Relaxed structures: F-43m CdTe(110) on Fm-3m BaS(100)

2 cells of CdTe(110) on 3 of BaS(100), with [1-10] along [011]; the film is strained by +3.8% and −2.1% in the plane and −1.2% along its normal. The learned potential PET-MAD placed the film on the substrate, for up to three pairs of terminations. DFT then relaxed up to 6 Å on each side of the interface, with the rest of the substrate held and the rest of the film rigid, and the same atoms of each slab alone.

The interface (18 Ba, 20 Cd, 18 S and 20 Te atoms), relaxed in r2SCAN+rVV10:
76
Lattice="4.517 0 0 0 13.551 0 0 0 53.76" pbc="T T F"
S 0.002 0.002 7.029
Ba 2.262 2.259 7.023
S 0.002 4.519 7.029
Ba 2.262 6.776 7.023
S 0.002 9.036 7.029
Ba 2.262 11.293 7.023
Ba 0.004 0.004 10.163
S 2.26 2.264 10.155
Ba 0.004 4.521 10.163
S 2.26 6.781 10.155
Ba 0.004 9.038 10.163
S 2.26 11.298 10.155
S 0 0 13.371
Ba 2.259 2.259 13.371
S 0 4.517 13.371
Ba 2.259 6.776 13.371
S 0 9.034 13.371
Ba 2.259 11.293 13.371
Ba 0 0 16.565
S 2.259 2.259 16.565
Ba 0 4.517 16.565
S 2.259 6.776 16.565
Ba 0 9.034 16.565
S 2.259 11.293 16.565
Ba 2.263 6.779 19.73
S 0.005 9.04 19.745
Ba 2.263 11.277 19.735
S 0.004 0.043 19.771
Ba 2.263 2.277 19.805
S 0.005 4.484 19.833
S 2.268 6.809 22.774
S 2.268 11.252 22.844
Ba 0.009 9.025 22.915
Ba 0.009 13.417 22.913
Ba 0.01 4.679 23.037
S 2.269 2.356 23.221
Cd 2.272 1.921 25.767
Te 0.016 6.906 26.019
Te 0.015 0.343 26.24
Cd 2.273 8.251 26.785
Te 2.285 3.625 28.211
Cd 0.026 5.292 28.41
Te 2.291 10.5 28.367
Cd 0.035 12.193 28.381
Te 0.029 0.325 30.621
Cd 2.288 2.031 30.621
Te 0.029 7.101 30.621
Cd 2.288 8.806 30.621
Te 2.288 3.713 32.9
Cd 0.029 5.419 32.9
Te 2.288 10.488 32.9
Cd 0.029 12.194 32.9
Te 0.029 0.325 35.178
Cd 2.288 2.031 35.179
Te 0.029 7.101 35.178
Cd 2.288 8.806 35.179
Te 2.288 3.713 37.457
Cd 0.029 5.419 37.458
Te 2.288 10.488 37.457
Cd 0.029 12.194 37.458
Te 0.029 0.325 39.736
Cd 2.288 2.031 39.737
Te 0.029 7.101 39.736
Cd 2.288 8.806 39.737
Te 2.288 3.713 42.015
Cd 0.029 5.419 42.016
Te 2.288 10.488 42.015
Cd 0.029 12.194 42.016
Te 0.03 0.371 44.254
Te 0.03 7.147 44.254
Cd 2.29 2.091 44.376
Cd 2.29 8.866 44.376
Cd 0.031 4.94 45.931
Cd 0.031 11.716 45.931
Te 2.289 3.575 46.752
Te 2.289 10.351 46.752

The strained slab of F-43m CdTe(110) alone (20 Cd and 20 Te atoms), relaxed in r2SCAN+rVV10:
40
Lattice="4.517 0 0 0 13.551 0 0 0 34.56" pbc="T T F"
Te 0.038 0.194 6.846
Te 0.037 6.98 6.849
Cd 2.296 1.559 7.668
Cd 2.295 8.345 7.669
Cd 0.038 5.489 9.222
Cd 0.038 12.264 9.225
Te 2.295 3.768 9.343
Te 2.295 10.547 9.35
Te 0.036 0.336 11.583
Cd 2.294 2.042 11.583
Te 0.036 7.112 11.583
Cd 2.294 8.818 11.583
Te 2.294 3.724 13.862
Cd 0.035 5.43 13.862
Te 2.294 10.499 13.862
Cd 0.035 12.205 13.862
Te 0.036 0.336 16.14
Cd 2.294 2.042 16.141
Te 0.036 7.112 16.14
Cd 2.294 8.818 16.141
Te 2.294 3.724 18.419
Cd 0.035 5.43 18.42
Te 2.294 10.499 18.419
Cd 0.035 12.205 18.42
Te 0.036 0.336 20.698
Cd 2.294 2.042 20.699
Te 0.036 7.112 20.698
Cd 2.294 8.818 20.699
Te 2.294 3.724 22.977
Cd 0.035 5.43 22.978
Te 2.294 10.499 22.977
Cd 0.035 12.205 22.978
Te 0.037 0.383 25.216
Te 0.037 7.158 25.216
Cd 2.296 2.102 25.337
Cd 2.296 8.877 25.337
Cd 0.037 4.952 26.893
Cd 0.037 11.727 26.893
Te 2.296 3.586 27.714
Te 2.296 10.362 27.714
